Relaxed structures from a DFT study of Ag on Nb's site at the 1/2⟨111⟩ edge dislocation in Nb (Im-3m)

They can include metastable forms and reference structures, such as a clean host or a free molecule. Learned potentials proposed many of the starting structures, and made any amorphous part.

The defect in the dipole's cell (AgNb413), relaxed in PBEsol with the first 233 atoms held:
414
Lattice="32.6508 0 0 0.5205 27.8185 -2.6723 0 0 8.0168" pbc="T T T"
Nb 3.41 17.716 -1.375
Nb 6.192 17.789 -1.361
Nb 11.879 22.409 -1.353
Nb 14.924 26.809 -1.356
Nb 11.954 26.943 -1.353
Nb 9.033 27.004 -1.351
Nb 8.995 17.804 -1.336
Nb 11.789 17.762 -1.32
Nb 3.279 22.367 -1.34
Nb 6.155 22.422 -1.344
Nb 9.017 22.437 -1.348
Nb 3.171 26.859 -1.346
Nb 6.121 26.969 -1.348
Nb 3.302 5.685 -0.053
Nb 6.39 5.885 -0.086
Nb 30.233 0.993 -0.014
Nb 0.581 1.146 -0.026
Nb 15.481 1.141 0.003
Nb 3.584 1.307 -0.032
Nb 12.477 1.31 0.004
Nb 6.557 1.438 -0.029
Nb 9.505 1.443 -0.002
Nb 21.5 5.403 -0.008
Nb 24.36 5.384 -0.013
Nb 27.224 5.407 -0.016
Nb 18.624 5.462 0.002
Nb 30.104 5.469 -0.021
Nb 0.351 5.561 -0.037
Nb 15.724 5.557 0.021
Nb 12.765 5.692 0.037
Nb 16.091 10.279 -0.03
Nb 32.67 10.267 0.012
Nb 2.693 10.448 0
Nb 13.425 10.468 -0.014
Nb 5.356 10.669 -0.003
Nb 10.761 10.688 -0.009
Nb 8.059 10.792 -0.005
Nb 2.559 15.285 -0.034
Nb 13.566 15.306 0.016
Nb 5.293 15.411 -0.029
Nb 10.831 15.423 0.014
Nb 8.061 15.461 -0.008
Nb 5.227 20.105 -0.019
Nb 8.063 20.132 -0.009
Nb 10.899 20.116 -0.001
Nb 2.25 24.59 0.007
Nb 13.863 24.626 -0.031
Nb 5.172 24.683 -0.001
Nb 8.065 24.728 -0.011
Nb 10.952 24.707 -0.021
Nb 9.659 5.895 0.06
Nb 4.67 8.166 1.25
Nb 7.227 8.385 1.241
Nb 20.5 3.145 1.339
Nb 23.394 3.094 1.328
Nb 26.281 3.11 1.319
Nb 17.57 3.249 1.349
Nb 29.187 3.184 1.31
Nb 32.135 3.3 1.299
Nb 2.482 3.455 1.286
Nb 5.515 3.633 1.29
Nb 8.533 3.694 1.328
Nb 20.587 7.726 1.312
Nb 23.418 7.691 1.316
Nb 26.255 7.699 1.328
Nb 29.085 7.746 1.334
Nb 17.778 7.8 1.318
Nb 31.895 7.833 1.331
Nb 15.009 7.916 1.344
Nb 2.006 7.959 1.305
Nb 1.711 12.812 1.332
Nb 4.395 12.996 1.317
Nb 12.624 12.958 1.338
Nb 7.131 13.103 1.322
Nb 9.905 13.091 1.343
Nb 4.333 17.747 1.3
Nb 7.125 17.8 1.319
Nb 9.928 17.796 1.343
Nb 4.239 22.39 1.33
Nb 7.11 22.431 1.327
Nb 9.97 22.432 1.323
Nb 12.837 22.391 1.317
Nb 1.178 26.762 1.334
Nb 4.16 26.903 1.324
Nb 12.938 26.906 1.319
Nb 7.095 26.991 1.324
Nb 10.002 26.994 1.32
Nb 14.587 3.4 1.363
Nb 11.556 3.588 1.361
Nb 12.324 8.103 1.392
Nb 9.76 8.363 1.449
Nb 12.713 17.734 1.354
Nb 1.583 1.199 2.643
Nb 4.579 1.356 2.639
Nb 7.54 1.46 2.65
Nb 31.067 5.497 2.647
Nb 1.327 5.598 2.631
Nb 4.307 5.744 2.611
Nb 7.445 5.911 2.619
Nb 16.988 10.227 2.637
Nb 3.465 15.334 2.638
Nb 6.213 15.436 2.649
Nb 3.344 20.066 2.65
Nb 11.918 24.685 2.648
Nb 31.23 1.042 2.654
Nb 16.484 1.085 2.673
Nb 13.477 1.254 2.675
Nb 10.491 1.409 2.674
Nb 19.585 5.438 2.669
Nb 22.454 5.392 2.662
Nb 25.314 5.388 2.658
Nb 28.182 5.424 2.655
Nb 16.697 5.521 2.687
Nb 13.761 5.641 2.702
Nb 10.708 5.841 2.738
Nb 0.913 10.322 2.68
Nb 14.311 10.4 2.653
Nb 3.578 10.52 2.668
Nb 11.655 10.622 2.663
Nb 6.257 10.727 2.669
Nb 8.96 10.781 2.669
Nb 11.748 15.392 2.689
Nb 8.987 15.458 2.673
Nb 6.172 20.118 2.656
Nb 9.008 20.131 2.667
Nb 11.842 20.102 2.672
Nb 3.228 24.626 2.676
Nb 6.139 24.705 2.668
Nb 9.026 24.729 2.659
Nb 5.519 8.267 3.889
Nb 21.468 3.121 4.008
Nb 24.356 3.092 3.997
Nb 27.246 3.13 3.988
Nb 18.552 3.208 4.018
Nb 30.165 3.218 3.98
Nb 0.478 3.348 3.967
Nb 15.587 3.345 4.031
Nb 3.492 3.516 3.958
Nb 12.568 3.525 4.036
Nb 6.523 3.672 3.973
Nb 9.539 3.677 4.014
Nb 21.529 7.71 3.985
Nb 24.364 7.689 3.992
Nb 27.2 7.711 4.003
Nb 18.711 7.77 3.987
Nb 30.025 7.771 4.008
Nb 0.172 7.871 3.996
Nb 15.926 7.873 4.006
Nb 2.905 8.016 3.965
Nb 13.208 8.029 4.043
Nb 8.07 8.384 3.988
Nb 2.602 12.876 4
Nb 13.518 12.897 4.004
Nb 5.299 13.046 3.986
Nb 8.057 13.111 4.001
Nb 10.819 13.059 4.019
Nb 5.261 17.772 3.977
Nb 8.06 17.805 4
Nb 10.86 17.782 4.021
Nb 5.198 22.408 4.001
Nb 8.063 22.436 3.999
Nb 10.923 22.423 3.994
Nb 2.176 26.812 4.002
Nb 5.144 26.94 3.997
Nb 13.928 26.86 3.991
Nb 8.065 27.003 3.995
Nb 10.976 26.972 3.992
Nb 10.613 8.295 4.126
Nb 17.484 1.03 5.343
Nb 32.231 1.093 5.322
Nb 14.479 1.197 5.348
Nb 2.585 1.254 5.315
Nb 5.571 1.402 5.312
Nb 11.483 1.362 5.349
Nb 8.523 1.462 5.334
Nb 20.543 5.418 5.339
Nb 23.407 5.386 5.333
Nb 26.268 5.395 5.329
Nb 29.142 5.445 5.326
Nb 32.032 5.528 5.313
Nb 2.31 5.639 5.299
Nb 5.342 5.82 5.266
Nb 15.199 10.337 5.321
Nb 1.804 10.383 5.349
Nb 12.541 10.544 5.335
Nb 4.464 10.599 5.34
Nb 9.86 10.743 5.339
Nb 7.158 10.771 5.339
Nb 4.376 15.377 5.312
Nb 7.136 15.454 5.328
Nb 4.285 20.088 5.324
Nb 7.117 20.128 5.332
Nb 9.954 20.126 5.343
Nb 12.782 20.083 5.344
Nb 4.203 24.656 5.346
Nb 7.102 24.72 5.337
Nb 9.988 24.722 5.328
Nb 12.888 24.658 5.317
Nb 17.661 5.49 5.352
Nb 14.746 5.596 5.37
Nb 11.752 5.76 5.393
Nb 8.58 5.912 5.356
Nb 31.768 10.217 5.36
Nb 9.91 15.445 5.353
Nb 12.66 15.353 5.362
Nb 31.147 3.257 6.648
Nb 1.477 3.4 6.634
Nb 4.504 3.579 6.631
Nb 3.794 8.084 6.621
Nb 6.368 8.347 6.551
Nb 22.432 3.104 6.676
Nb 25.318 3.097 6.667
Nb 19.529 3.174 6.687
Nb 28.215 3.155 6.657
Nb 16.581 3.294 6.699
Nb 13.58 3.459 6.709
Nb 10.547 3.64 6.699
Nb 7.53 3.692 6.659
Nb 19.647 7.746 6.658
Nb 22.473 7.699 6.658
Nb 25.31 7.691 6.669
Nb 28.143 7.726 6.677
Nb 16.848 7.834 6.669
Nb 30.961 7.8 6.679
Nb 1.093 7.912 6.66
Nb 14.101 7.968 6.701
Nb 8.903 8.386 6.742
Nb 14.409 12.833 6.669
Nb 3.497 12.938 6.667
Nb 11.725 13.014 6.689
Nb 6.211 13.083 6.66
Nb 8.982 13.107 6.681
Nb 11.458 8.194 6.768
Nb 25.286 17.022 -1.374
Nb 27.972 17.224 -1.362
Nb 30.644 17.416 -1.371
Nb 0.672 17.583 -1.377
Nb 23.809 21.863 -1.375
Nb 20.622 22.096 -1.399
Nb 17.65 22.246 -1.383
Nb 14.753 22.342 -1.362
Nb 20.938 26.468 -1.367
Nb 17.933 26.645 -1.362
Nb 22.564 17.109 -1.348
Nb 19.915 17.313 -1.341
Nb 17.243 17.5 -1.332
Nb 14.542 17.655 -1.318
Nb 27.124 21.994 -1.294
Nb 30.139 22.177 -1.323
Nb 33.046 22.283 -1.333
Nb 23.892 26.344 -1.349
Nb 26.831 26.394 -1.322
Nb 29.818 26.552 -1.325
Nb 32.829 26.714 -1.334
Nb 21.772 19.602 -0.126
Nb 24.352 0.808 -0.008
Nb 21.444 0.853 -0.005
Nb 27.265 0.866 -0.009
Nb 18.485 0.978 -0.004
Nb 21.573 10.048 -0.038
Nb 24.371 10.018 -0.018
Nb 27.171 10.043 0.005
Nb 18.807 10.141 -0.041
Nb 29.943 10.133 0.015
Nb 24.379 14.717 -0.019
Nb 21.629 14.792 -0.029
Nb 27.133 14.778 -0.007
Nb 29.835 14.93 -0.018
Nb 18.932 14.952 -0.012
Nb 16.259 15.134 0.003
Nb 32.512 15.11 -0.027
Ag 24.387 19.31 -0.024
Nb 19.198 19.822 -0.039
Nb 29.573 19.793 0.01
Nb 32.263 19.931 -0.018
Nb 2.41 20.038 -0.024
Nb 16.508 19.959 -0.009
Nb 13.714 20.059 -0.001
Nb 22.874 24.114 -0.043
Nb 25.88 24.1 0.02
Nb 19.826 24.322 -0.05
Nb 28.925 24.289 0.026
Nb 16.816 24.502 -0.043
Nb 31.939 24.465 0.02
Nb 27.003 19.575 0.095
Nb 20.691 12.446 1.295
Nb 23.449 12.369 1.307
Nb 26.222 12.382 1.334
Nb 28.974 12.474 1.341
Nb 17.979 12.59 1.304
Nb 31.682 12.63 1.34
Nb 15.301 12.77 1.318
Nb 23.48 17.033 1.338
Nb 26.203 17.094 1.311
Nb 20.798 17.248 1.327
Nb 28.857 17.287 1.308
Nb 18.13 17.442 1.341
Nb 31.533 17.473 1.304
Nb 1.581 17.632 1.294
Nb 24.923 21.861 1.337
Nb 21.626 22.018 1.264
Nb 18.619 22.208 1.296
Nb 1.359 22.312 1.336
Nb 15.716 22.315 1.306
Nb 24.871 26.34 1.333
Nb 21.929 26.414 1.307
Nb 18.936 26.589 1.308
Nb 30.819 26.606 1.344
Nb 15.923 26.759 1.313
Nb 15.453 17.608 1.352
Nb 28.127 22.067 1.371
Nb 31.107 22.215 1.356
Nb 27.821 26.442 1.352
Nb 22.705 19.495 2.472
Nb 22.502 10.032 2.64
Nb 19.722 10.099 2.631
Nb 30.728 14.991 2.65
Nb 0.758 15.17 2.642
Nb 20.122 19.75 2.612
Nb 0.543 19.97 2.648
Nb 20.845 24.243 2.627
Nb 17.815 24.446 2.626
Nb 14.84 24.592 2.639
Nb 22.418 0.825 2.667
Nb 25.319 0.817 2.662
Nb 19.479 0.928 2.667
Nb 28.247 0.903 2.661
Nb 25.304 10.018 2.662
Nb 28.099 10.065 2.681
Nb 30.859 10.171 2.687
Nb 22.526 14.723 2.657
Nb 25.298 14.726 2.657
Nb 28.049 14.807 2.665
Nb 19.822 14.892 2.654
Nb 17.148 15.072 2.67
Nb 14.466 15.252 2.684
Nb 27.78 19.64 2.718
Nb 30.445 19.843 2.682
Nb 17.413 19.924 2.661
Nb 14.648 20.03 2.673
Nb 23.884 24.098 2.653
Nb 26.897 24.163 2.692
Nb 29.931 24.35 2.701
Nb 32.931 24.51 2.687
Nb 25.244 19.424 2.76
Nb 22.726 21.922 3.934
Nb 21.607 12.409 3.97
Nb 24.374 12.361 3.989
Nb 27.144 12.401 4.011
Nb 18.877 12.537 3.973
Nb 29.881 12.522 4.014
Nb 16.192 12.708 3.986
Nb 32.576 12.69 4.01
Nb 24.382 17.037 3.99
Nb 21.694 17.173 3.999
Nb 27.075 17.154 3.983
Nb 19.025 17.382 4.006
Nb 29.748 17.355 3.98
Nb 32.423 17.532 3.969
Nb 16.354 17.557 4.021
Nb 2.493 17.675 3.967
Nb 13.63 17.696 4.027
Nb 19.623 22.146 3.962
Nb 29.131 22.117 4.028
Nb 32.082 22.249 4.015
Nb 2.32 22.342 4.005
Nb 16.677 22.28 3.975
Nb 13.794 22.369 3.987
Nb 22.911 26.37 3.984
Nb 25.852 26.358 4.017
Nb 19.937 26.531 3.977
Nb 28.819 26.5 4.024
Nb 16.928 26.703 3.984
Nb 31.824 26.661 4.014
Nb 26.02 21.905 4.052
Nb 23.535 19.431 5.207
Nb 23.386 0.812 5.337
Nb 26.289 0.838 5.335
Nb 20.465 0.887 5.338
Nb 29.236 0.947 5.333
Nb 23.437 10.019 5.319
Nb 26.24 10.03 5.342
Nb 20.646 10.07 5.305
Nb 17.893 10.18 5.307
Nb 23.459 14.73 5.322
Nb 26.233 14.712 5.321
Nb 20.715 14.824 5.317
Nb 28.944 14.871 5.33
Nb 18.041 15.014 5.338
Nb 31.622 15.049 5.32
Nb 1.656 15.23 5.313
Nb 20.999 19.672 5.27
Nb 18.327 19.871 5.306
Nb 31.357 19.895 5.329
Nb 1.474 20.006 5.319
Nb 15.577 19.997 5.343
Nb 24.869 24.091 5.341
Nb 21.855 24.185 5.302
Nb 18.821 24.386 5.292
Nb 15.825 24.548 5.306
Nb 29.026 10.092 5.358
Nb 15.364 15.193 5.352
Nb 28.652 19.719 5.377
Nb 27.907 24.214 5.368
Nb 30.938 24.409 5.368
Nb 1.269 24.554 5.354
Nb 26.073 19.475 5.505
Nb 22.527 12.387 6.646
Nb 19.782 12.488 6.644
Nb 25.298 12.366 6.673
Nb 28.062 12.435 6.688
Nb 17.083 12.648 6.654
Nb 30.783 12.574 6.687
Nb 0.818 12.752 6.68

The defect in the dipole's cell (AgNb413), relaxed in PBEsol with the first 234 atoms held:
414
Lattice="32.6508 0 0 0.5205 27.8185 -2.6723 0 0 8.0168" pbc="T T T"
Nb 6.192 17.789 -1.361
Nb 11.879 22.409 -1.353
Nb 14.924 26.809 -1.356
Nb 11.954 26.943 -1.353
Nb 9.033 27.004 -1.351
Nb 8.995 17.804 -1.336
Nb 11.789 17.762 -1.32
Nb 6.155 22.422 -1.344
Nb 9.017 22.437 -1.348
Nb 3.171 26.859 -1.346
Nb 6.121 26.969 -1.348
Nb 3.302 5.685 -0.053
Nb 6.39 5.885 -0.086
Nb 18.482 0.978 -0.004
Nb 0.581 1.146 -0.026
Nb 15.481 1.141 0.003
Nb 3.584 1.307 -0.032
Nb 12.477 1.31 0.004
Nb 6.557 1.438 -0.029
Nb 9.505 1.443 -0.002
Nb 21.5 5.403 -0.008
Nb 24.36 5.384 -0.013
Nb 27.224 5.407 -0.016
Nb 18.624 5.462 0.002
Nb 30.104 5.469 -0.021
Nb 0.351 5.561 -0.037
Nb 15.724 5.557 0.021
Nb 12.765 5.692 0.037
Nb 16.091 10.279 -0.03
Nb 32.67 10.267 0.012
Nb 2.693 10.448 0
Nb 13.425 10.468 -0.014
Nb 5.356 10.669 -0.003
Nb 10.761 10.688 -0.009
Nb 8.059 10.792 -0.005
Nb 13.566 15.306 0.016
Nb 5.293 15.411 -0.029
Nb 10.831 15.423 0.014
Nb 8.061 15.461 -0.008
Nb 5.227 20.105 -0.019
Nb 8.063 20.132 -0.009
Nb 10.899 20.116 -0.001
Nb 13.72 20.061 -0.001
Nb 13.863 24.626 -0.031
Nb 5.172 24.683 -0.001
Nb 8.065 24.728 -0.011
Nb 10.952 24.707 -0.021
Nb 9.659 5.895 0.06
Nb 4.67 8.166 1.25
Nb 7.227 8.385 1.241
Nb 20.5 3.145 1.339
Nb 23.394 3.094 1.328
Nb 26.281 3.11 1.319
Nb 17.57 3.249 1.349
Nb 29.187 3.184 1.31
Nb 32.135 3.3 1.299
Nb 2.482 3.455 1.286
Nb 5.515 3.633 1.29
Nb 8.533 3.694 1.328
Nb 20.587 7.726 1.312
Nb 23.418 7.691 1.316
Nb 26.255 7.699 1.328
Nb 29.085 7.746 1.334
Nb 17.778 7.8 1.318
Nb 31.895 7.833 1.331
Nb 15.009 7.916 1.344
Nb 2.006 7.959 1.305
Nb 15.299 12.77 1.318
Nb 4.395 12.996 1.317
Nb 12.624 12.958 1.338
Nb 7.131 13.103 1.322
Nb 9.905 13.091 1.343
Nb 4.333 17.747 1.3
Nb 7.125 17.8 1.319
Nb 9.928 17.796 1.343
Nb 4.239 22.39 1.33
Nb 7.11 22.431 1.327
Nb 9.97 22.432 1.323
Nb 12.837 22.391 1.317
Nb 1.178 26.762 1.334
Nb 15.924 26.755 1.314
Nb 4.16 26.903 1.324
Nb 12.938 26.906 1.319
Nb 7.095 26.991 1.324
Nb 10.002 26.994 1.32
Nb 14.587 3.4 1.363
Nb 11.556 3.588 1.361
Nb 12.324 8.103 1.392
Nb 9.76 8.363 1.449
Nb 12.713 17.734 1.354
Nb 1.583 1.199 2.643
Nb 4.579 1.356 2.639
Nb 7.54 1.46 2.65
Nb 31.067 5.497 2.647
Nb 1.327 5.598 2.631
Nb 4.307 5.744 2.611
Nb 7.445 5.911 2.619
Nb 16.988 10.227 2.637
Nb 3.465 15.334 2.638
Nb 6.213 15.436 2.649
Nb 14.843 24.587 2.638
Nb 11.918 24.685 2.648
Nb 31.23 1.042 2.654
Nb 16.484 1.085 2.673
Nb 13.477 1.254 2.675
Nb 10.491 1.409 2.674
Nb 19.585 5.438 2.669
Nb 22.454 5.392 2.662
Nb 25.314 5.388 2.658
Nb 28.182 5.424 2.655
Nb 16.697 5.521 2.687
Nb 13.761 5.641 2.702
Nb 10.708 5.841 2.738
Nb 0.913 10.322 2.68
Nb 14.311 10.4 2.653
Nb 3.578 10.52 2.668
Nb 11.655 10.622 2.663
Nb 6.257 10.727 2.669
Nb 8.96 10.781 2.669
Nb 14.467 15.253 2.684
Nb 11.748 15.392 2.689
Nb 8.987 15.458 2.673
Nb 6.172 20.118 2.656
Nb 9.008 20.131 2.667
Nb 11.842 20.102 2.672
Nb 3.228 24.626 2.676
Nb 6.139 24.705 2.668
Nb 9.026 24.729 2.659
Nb 5.519 8.267 3.889
Nb 21.468 3.121 4.008
Nb 24.356 3.092 3.997
Nb 27.246 3.13 3.988
Nb 18.552 3.208 4.018
Nb 30.165 3.218 3.98
Nb 0.478 3.348 3.967
Nb 15.587 3.345 4.031
Nb 3.492 3.516 3.958
Nb 12.568 3.525 4.036
Nb 6.523 3.672 3.973
Nb 9.539 3.677 4.014
Nb 21.529 7.71 3.985
Nb 24.364 7.689 3.992
Nb 27.2 7.711 4.003
Nb 18.711 7.77 3.987
Nb 30.025 7.771 4.008
Nb 0.172 7.871 3.996
Nb 15.926 7.873 4.006
Nb 2.905 8.016 3.965
Nb 13.208 8.029 4.043
Nb 8.07 8.384 3.988
Nb 2.602 12.876 4
Nb 13.518 12.897 4.004
Nb 5.299 13.046 3.986
Nb 8.057 13.111 4.001
Nb 10.819 13.059 4.019
Nb 13.632 17.699 4.026
Nb 5.261 17.772 3.977
Nb 8.06 17.805 4
Nb 10.86 17.782 4.021
Nb 5.198 22.408 4.001
Nb 8.063 22.436 3.999
Nb 10.923 22.423 3.994
Nb 13.797 22.369 3.985
Nb 2.176 26.812 4.002
Nb 5.144 26.94 3.997
Nb 13.928 26.86 3.991
Nb 8.065 27.003 3.995
Nb 10.976 26.972 3.992
Nb 10.613 8.295 4.126
Nb 17.484 1.03 5.343
Nb 32.231 1.093 5.322
Nb 14.479 1.197 5.348
Nb 2.585 1.254 5.315
Nb 5.571 1.402 5.312
Nb 11.483 1.362 5.349
Nb 8.523 1.462 5.334
Nb 20.543 5.418 5.339
Nb 23.407 5.386 5.333
Nb 26.268 5.395 5.329
Nb 29.142 5.445 5.326
Nb 32.032 5.528 5.313
Nb 2.31 5.639 5.299
Nb 5.342 5.82 5.266
Nb 17.893 10.18 5.306
Nb 15.199 10.337 5.321
Nb 1.804 10.383 5.349
Nb 12.541 10.544 5.335
Nb 4.464 10.599 5.34
Nb 9.86 10.743 5.339
Nb 7.158 10.771 5.339
Nb 4.376 15.377 5.312
Nb 7.136 15.454 5.328
Nb 4.285 20.088 5.324
Nb 7.117 20.128 5.332
Nb 9.954 20.126 5.343
Nb 12.782 20.083 5.344
Nb 4.203 24.656 5.346
Nb 7.102 24.72 5.337
Nb 9.988 24.722 5.328
Nb 12.888 24.658 5.317
Nb 17.661 5.49 5.352
Nb 14.746 5.596 5.37
Nb 11.752 5.76 5.393
Nb 8.58 5.912 5.356
Nb 9.91 15.445 5.353
Nb 12.66 15.353 5.362
Nb 31.147 3.257 6.648
Nb 1.477 3.4 6.634
Nb 4.504 3.579 6.631
Nb 3.794 8.084 6.621
Nb 6.368 8.347 6.551
Nb 22.432 3.104 6.676
Nb 25.318 3.097 6.667
Nb 19.529 3.174 6.687
Nb 28.215 3.155 6.657
Nb 16.581 3.294 6.699
Nb 13.58 3.459 6.709
Nb 10.547 3.64 6.699
Nb 7.53 3.692 6.659
Nb 19.647 7.746 6.658
Nb 22.473 7.699 6.658
Nb 25.31 7.691 6.669
Nb 28.143 7.726 6.677
Nb 16.848 7.834 6.669
Nb 30.961 7.8 6.679
Nb 1.093 7.912 6.66
Nb 14.101 7.968 6.701
Nb 8.903 8.386 6.742
Nb 14.409 12.833 6.669
Nb 3.497 12.938 6.667
Nb 11.725 13.014 6.689
Nb 6.211 13.083 6.66
Nb 8.982 13.107 6.681
Nb 11.458 8.194 6.768
Nb 27.979 17.201 -1.359
Nb 30.648 17.412 -1.365
Nb 0.678 17.582 -1.377
Nb 3.413 17.714 -1.376
Nb 23.734 21.892 -1.396
Nb 20.607 22.096 -1.389
Nb 17.647 22.24 -1.375
Nb 14.754 22.341 -1.362
Nb 23.894 26.353 -1.363
Nb 20.93 26.484 -1.371
Nb 17.925 26.649 -1.364
Nb 25.291 17.045 -1.349
Nb 22.6 17.13 -1.347
Nb 19.92 17.321 -1.344
Nb 17.254 17.504 -1.33
Nb 14.547 17.656 -1.32
Nb 27.024 21.945 -1.289
Nb 30.108 22.162 -1.32
Nb 33.047 22.286 -1.333
Nb 3.28 22.37 -1.342
Nb 26.835 26.382 -1.331
Nb 29.812 26.546 -1.326
Nb 32.822 26.711 -1.335
Nb 24.409 19.428 -0.091
Nb 21.872 19.597 -0.1
Nb 19.235 19.817 -0.051
Nb 19.817 24.331 -0.054
Nb 24.357 0.808 -0.012
Nb 21.445 0.857 -0.009
Nb 27.267 0.864 -0.014
Nb 30.228 0.99 -0.016
Nb 21.572 10.048 -0.036
Nb 24.37 10.015 -0.017
Nb 27.17 10.044 0.005
Nb 18.805 10.139 -0.04
Nb 29.945 10.126 0.016
Nb 24.377 14.724 -0.014
Nb 27.144 14.741 -0.015
Nb 21.62 14.784 -0.027
Nb 29.844 14.923 -0.014
Nb 18.936 14.956 -0.011
Nb 16.26 15.135 0.002
Nb 32.519 15.106 -0.026
Nb 2.56 15.283 -0.033
Nb 29.557 19.776 0.022
Nb 32.281 19.939 -0.021
Nb 2.41 20.04 -0.027
Nb 16.506 19.957 -0.009
Nb 22.851 24.149 -0.04
Nb 25.864 24.11 -0.003
Nb 28.901 24.263 0.021
Nb 16.813 24.5 -0.044
Nb 31.927 24.458 0.019
Nb 2.25 24.593 0.005
Nb 26.959 19.526 0.167
Nb 20.691 12.449 1.302
Nb 23.446 12.373 1.311
Nb 26.218 12.38 1.338
Nb 28.973 12.471 1.349
Nb 17.978 12.592 1.305
Nb 31.682 12.627 1.342
Nb 1.711 12.811 1.333
Nb 23.468 17.079 1.327
Nb 26.193 17.055 1.302
Nb 20.811 17.251 1.329
Nb 28.872 17.28 1.314
Nb 18.142 17.443 1.336
Nb 31.545 17.471 1.3
Nb 1.583 17.631 1.294
Nb 24.864 21.877 1.325
Nb 21.625 22.035 1.264
Nb 18.627 22.203 1.284
Nb 31.109 22.219 1.345
Nb 1.358 22.318 1.336
Nb 15.716 22.308 1.304
Nb 24.875 26.343 1.322
Nb 21.927 26.428 1.301
Nb 27.819 26.43 1.346
Nb 18.93 26.592 1.307
Nb 30.815 26.601 1.343
Nb 15.453 17.61 1.351
Nb 28.111 22.04 1.379
Nb 22.661 19.542 2.533
Nb 22.502 10.032 2.64
Nb 19.723 10.105 2.631
Nb 22.538 14.761 2.648
Nb 0.76 15.167 2.643
Nb 20.107 19.762 2.622
Nb 3.349 20.067 2.648
Nb 23.864 24.097 2.631
Nb 20.823 24.269 2.619
Nb 17.806 24.452 2.623
Nb 22.42 0.831 2.663
Nb 25.324 0.817 2.66
Nb 19.477 0.933 2.666
Nb 28.247 0.899 2.66
Nb 25.303 10.021 2.663
Nb 28.098 10.065 2.683
Nb 30.858 10.172 2.689
Nb 25.296 14.722 2.664
Nb 28.04 14.817 2.67
Nb 19.83 14.897 2.657
Nb 30.734 14.985 2.654
Nb 17.153 15.076 2.67
Ag 25.28 19.32 2.688
Nb 30.486 19.846 2.676
Nb 17.434 19.915 2.655
Nb 0.542 19.973 2.651
Nb 14.649 20.03 2.669
Nb 26.869 24.126 2.694
Nb 29.919 24.34 2.696
Nb 32.926 24.511 2.687
Nb 27.897 19.636 2.755
Nb 22.621 21.974 3.937
Nb 21.603 12.415 3.972
Nb 24.37 12.363 3.989
Nb 27.14 12.402 4.014
Nb 18.879 12.539 3.974
Nb 29.881 12.517 4.017
Nb 16.192 12.711 3.986
Nb 32.577 12.687 4.011
Nb 24.388 17.014 4.013
Nb 27.107 17.133 3.989
Nb 21.699 17.195 3.999
Nb 29.756 17.346 3.981
Nb 19.027 17.384 4.009
Nb 32.437 17.528 3.974
Nb 16.359 17.559 4.019
Nb 2.497 17.676 3.966
Nb 25.957 21.866 4.033
Nb 29.115 22.118 4.041
Nb 19.596 22.163 3.961
Nb 2.321 22.344 4.005
Nb 16.682 22.278 3.972
Nb 32.078 22.256 4.025
Nb 22.916 26.382 3.975
Nb 25.853 26.35 4.004
Nb 19.932 26.537 3.977
Nb 28.811 26.483 4.019
Nb 16.921 26.705 3.982
Nb 31.817 26.657 4.011
Nb 23.595 19.454 5.158
Nb 23.391 0.813 5.335
Nb 26.293 0.834 5.33
Nb 20.464 0.891 5.337
Nb 29.233 0.941 5.33
Nb 23.433 10.022 5.319
Nb 26.236 10.026 5.343
Nb 20.643 10.07 5.305
Nb 23.439 14.703 5.338
Nb 26.215 14.741 5.338
Nb 20.723 14.842 5.324
Nb 28.953 14.852 5.338
Nb 18.043 15.015 5.338
Nb 31.625 15.048 5.322
Nb 1.658 15.226 5.313
Nb 21.022 19.685 5.266
Nb 18.334 19.876 5.322
Nb 31.362 19.892 5.348
Nb 1.477 20.008 5.318
Nb 15.581 19.996 5.339
Nb 24.875 24.09 5.326
Nb 21.84 24.196 5.297
Nb 18.807 24.394 5.293
Nb 15.823 24.548 5.306
Nb 29.023 10.092 5.359
Nb 31.768 10.216 5.359
Nb 15.365 15.197 5.351
Nb 28.67 19.704 5.376
Nb 27.893 24.204 5.365
Nb 30.924 24.401 5.37
Nb 1.265 24.554 5.355
Nb 26.128 19.445 5.472
Nb 22.524 12.387 6.649
Nb 19.782 12.491 6.645
Nb 25.296 12.365 6.673
Nb 28.059 12.43 6.691
Nb 17.084 12.649 6.654
Nb 30.784 12.57 6.689
Nb 0.819 12.749 6.681
